Relaxed structures: C2/m As2Te3(100) on P4mm BaTiO3(100)

2 cells of As2Te3(100) on 5 of BaTiO3(100), with [010] along [001]; the film is strained by +0.4% and −0.8% in the plane and +0.4% along its normal. The learned potential PET-MAD placed the film on the substrate, for up to three pairs of terminations. DFT then relaxed up to 6 Å on each side of the interface, with the rest of the substrate held and the rest of the film rigid, and the same atoms of each slab alone.

The interface (32 As, 25 Ba, 75 O, 48 Te and 25 Ti atoms), relaxed in r2SCAN+rVV10:
205
Lattice="0 4.0379 0 -19.8808 0 0 0 0 64" pbc="T T F"
O -19.785 1.929 7.506
O -15.808 1.929 7.506
O -11.832 1.929 7.506
O -7.856 1.929 7.506
O -3.88 1.929 7.506
O -17.846 3.887 7.528
O -13.87 3.887 7.528
O -9.893 3.887 7.528
O -5.917 3.887 7.528
O -1.941 3.887 7.528
Ti -17.969 2.096 7.639
Ti -13.993 2.096 7.639
Ti -10.016 2.096 7.639
Ti -6.04 2.096 7.639
Ti -2.064 2.096 7.639
Ba -15.923 0.009 9.439
Ba -11.947 0.009 9.439
Ba -7.971 0.009 9.439
Ba -3.995 0.009 9.439
Ba -0.019 0.009 9.439
O -17.87 1.966 9.519
O -13.894 1.966 9.519
O -9.918 1.966 9.519
O -5.942 1.966 9.519
O -1.966 1.966 9.519
O -19.833 1.962 11.506
O -15.857 1.962 11.506
O -11.88 1.962 11.506
O -7.904 1.962 11.506
O -3.928 1.962 11.506
Ti -17.962 2.101 11.524
Ti -13.986 2.101 11.524
Ti -10.009 2.101 11.524
Ti -6.033 2.101 11.524
Ti -2.057 2.101 11.524
O -17.873 3.935 11.509
O -13.897 3.935 11.509
O -9.921 3.935 11.509
O -5.945 3.935 11.509
O -1.969 3.935 11.509
Ba -15.905 0.013 13.492
Ba -11.928 0.013 13.492
Ba -7.952 0.013 13.492
Ba -3.976 0.013 13.492
Ba 0 0.013 13.492
O -17.893 1.974 13.492
O -13.917 1.974 13.492
O -9.94 1.974 13.492
O -5.964 1.974 13.492
O -1.988 1.974 13.492
O -15.905 1.974 15.48
O -11.928 1.974 15.48
O -7.952 1.974 15.48
O -3.976 1.974 15.48
O 0 1.974 15.48
Ti -17.893 2.087 15.48
Ti -13.917 2.087 15.48
Ti -9.94 2.087 15.48
Ti -5.964 2.087 15.48
Ti -1.988 2.087 15.48
O -17.893 3.953 15.48
O -13.917 3.953 15.48
O -9.94 3.953 15.48
O -5.964 3.953 15.48
O -1.988 3.953 15.48
Ba -15.905 0.013 17.468
Ba -11.928 0.013 17.468
Ba -7.952 0.013 17.468
Ba -3.976 0.013 17.468
Ba 0 0.013 17.468
O -17.893 1.974 17.468
O -13.917 1.974 17.468
O -9.94 1.974 17.468
O -5.964 1.974 17.468
O -1.988 1.974 17.468
O -15.905 1.974 19.456
O -11.928 1.974 19.456
O -7.952 1.974 19.456
O -3.976 1.974 19.456
O 0 1.974 19.456
Ti -17.893 2.087 19.456
Ti -13.917 2.087 19.456
Ti -9.94 2.087 19.456
Ti -5.964 2.087 19.456
Ti -1.988 2.087 19.456
O -17.893 3.953 19.456
O -13.917 3.953 19.456
O -9.94 3.953 19.456
O -5.964 3.953 19.456
O -1.988 3.953 19.456
Ba -15.906 0.012 21.423
Ba -11.939 0.011 21.427
Ba -7.947 0.01 21.424
Ba -3.983 0.011 21.419
Ba -0.004 0.012 21.418
O -17.885 1.974 21.419
O -13.909 1.974 21.422
O -9.934 1.97 21.429
O -5.962 1.974 21.417
O -1.987 1.973 21.417
O -19.871 1.986 23.439
O -7.936 1.977 23.446
O -3.972 1.979 23.441
O -1.996 3.972 23.447
O -15.892 1.98 23.452
O -11.911 1.978 23.46
Ti -17.908 2.077 23.472
Ti -13.948 2.074 23.489
Ti -9.954 2.077 23.46
Ti -5.98 2.07 23.482
Ti -2.022 2.076 23.468
O -17.882 3.973 23.452
O -13.916 3.971 23.464
O -9.932 3.961 23.461
O -5.957 3.971 23.462
Ba -11.956 0.019 25.339
Ba -0.013 0.025 25.291
O -2.006 1.971 25.348
Ba -15.927 0.021 25.374
Ba -7.932 0.014 25.353
Ba -3.983 0.018 25.36
O -9.902 1.95 25.361
O -17.881 1.973 25.355
O -13.913 1.971 25.367
O -5.951 1.972 25.365
Te -10.147 2.135 28.226
Te -0.01 2.105 28.377
As -1.466 0.091 29.531
Te -16.672 0.099 29.605
As -11.451 0.1 29.57
Te -6.739 0.11 29.558
As -8.398 2.134 30.67
As -18.28 2.118 30.758
Te -13.577 2.13 31.005
Te -3.603 2.121 30.969
Te -10.152 0.111 31.849
Te -0.222 0.099 31.848
As -5.458 0.108 32.025
As -15.386 0.098 32.093
Te -7.09 2.124 33.113
Te -16.994 2.126 33.23
As -12.336 2.127 33.326
As -2.399 2.129 33.315
Te -13.743 0.111 34.526
Te -3.802 0.111 34.526
Te -19.444 0.066 35.522
Te -9.504 0.066 35.522
As -10.879 2.114 36.736
As -0.939 2.114 36.736
Te -16.114 2.111 36.912
Te -6.173 2.111 36.912
As -17.756 0.098 38.017
As -7.816 0.098 38.017
Te -13.012 0.103 38.297
Te -3.071 0.103 38.297
Te -19.601 2.106 39.08
Te -9.661 2.106 39.08
As -14.85 2.1 39.362
As -4.91 2.1 39.362
Te -16.495 0.088 40.464
Te -6.554 0.088 40.464
As -11.787 0.073 40.63
As -1.847 0.073 40.63
Te -13.156 2.13 41.856
Te -3.215 2.13 41.856
Te -18.857 2.085 42.852
Te -8.917 2.085 42.852
As -10.292 0.095 44.067
As -0.352 0.095 44.067
Te -15.527 0.092 44.243
Te -5.586 0.092 44.243
As -17.169 2.117 45.348
As -7.229 2.117 45.348
Te -12.425 2.122 45.628
Te -2.484 2.122 45.628
Te -19.014 0.087 46.411
Te -9.074 0.087 46.411
As -14.263 0.081 46.693
As -4.323 0.081 46.693
Te -15.908 2.107 47.795
Te -5.967 2.107 47.795
As -11.2 2.092 47.961
As -1.259 2.092 47.961
Te -12.569 0.111 49.187
Te -2.628 0.111 49.187
Te -18.27 0.066 50.183
Te -8.33 0.066 50.183
As -19.645 2.114 51.398
As -9.705 2.114 51.398
Te -14.929 2.105 51.564
Te -4.989 2.105 51.564
As -16.581 0.08 52.68
As -6.641 0.08 52.68
Te -11.853 0.082 52.994
Te -1.912 0.082 52.994
Te -18.405 2.106 53.72
Te -8.464 2.106 53.72
As -13.719 2.098 54.026
As -3.779 2.098 54.026
Te -15.367 0.081 55.151
Te -5.426 0.081 55.151
As -10.694 0.075 55.347
As -0.754 0.075 55.347
Te -12.063 2.095 56.553
Te -2.123 2.095 56.553

The strained slab of C2/m As2Te3(100) alone (32 As and 48 Te atoms), relaxed in r2SCAN+rVV10:
80
Lattice="0 4.0379 0 -19.8808 0 0 0 0 43.2" pbc="T T F"
Te -9.957 2.118 7.447
Te -0.016 2.118 7.448
As -11.346 0.099 8.632
As -1.404 0.099 8.633
Te -16.632 0.099 8.841
Te -6.691 0.099 8.84
As -18.268 2.119 9.95
As -8.327 2.119 9.949
Te -13.574 2.116 10.233
Te -3.633 2.117 10.233
Te -10.177 0.099 10.981
Te -0.237 0.099 10.983
As -15.38 0.1 11.292
As -5.439 0.101 11.291
Te -17.034 2.115 12.395
Te -7.093 2.115 12.394
As -12.328 2.122 12.548
As -2.387 2.122 12.548
Te -13.713 0.105 13.776
Te -3.773 0.105 13.776
Te -19.415 0.06 14.772
Te -9.474 0.06 14.772
As -10.85 2.108 15.987
As -0.909 2.108 15.987
Te -16.084 2.105 16.163
Te -6.144 2.105 16.163
As -17.726 0.092 17.268
As -7.786 0.092 17.268
Te -12.982 0.097 17.547
Te -3.042 0.097 17.547
Te -19.572 2.1 18.33
Te -9.631 2.1 18.33
As -14.821 2.094 18.612
As -4.88 2.094 18.612
Te -16.465 0.082 19.715
Te -6.525 0.082 19.715
As -11.757 0.067 19.88
As -1.817 0.067 19.88
Te -13.126 2.124 21.107
Te -3.186 2.124 21.107
Te -18.828 2.079 22.103
Te -8.887 2.079 22.103
As -10.263 0.089 23.318
As -0.322 0.089 23.318
Te -15.497 0.086 23.493
Te -5.557 0.086 23.493
As -17.139 2.111 24.599
As -7.199 2.111 24.599
Te -12.395 2.116 24.878
Te -2.455 2.116 24.878
Te -18.985 0.081 25.661
Te -9.044 0.081 25.661
As -14.234 0.075 25.943
As -4.293 0.075 25.943
Te -15.878 2.101 27.046
Te -5.938 2.101 27.046
As -11.17 2.086 27.211
As -1.23 2.086 27.211
Te -12.539 0.105 28.438
Te -2.599 0.105 28.438
Te -18.241 0.06 29.433
Te -8.3 0.06 29.433
As -19.616 2.108 30.648
As -9.675 2.108 30.648
Te -14.9 2.099 30.814
Te -4.959 2.099 30.814
As -16.552 0.074 31.93
As -6.611 0.074 31.93
Te -11.823 0.076 32.245
Te -1.883 0.076 32.245
Te -18.375 2.1 32.97
Te -8.435 2.1 32.97
As -13.689 2.092 33.276
As -3.749 2.092 33.276
Te -15.337 0.075 34.401
Te -5.397 0.075 34.401
As -10.665 0.069 34.597
As -0.724 0.069 34.597
Te -12.034 2.089 35.804
Te -2.093 2.089 35.804
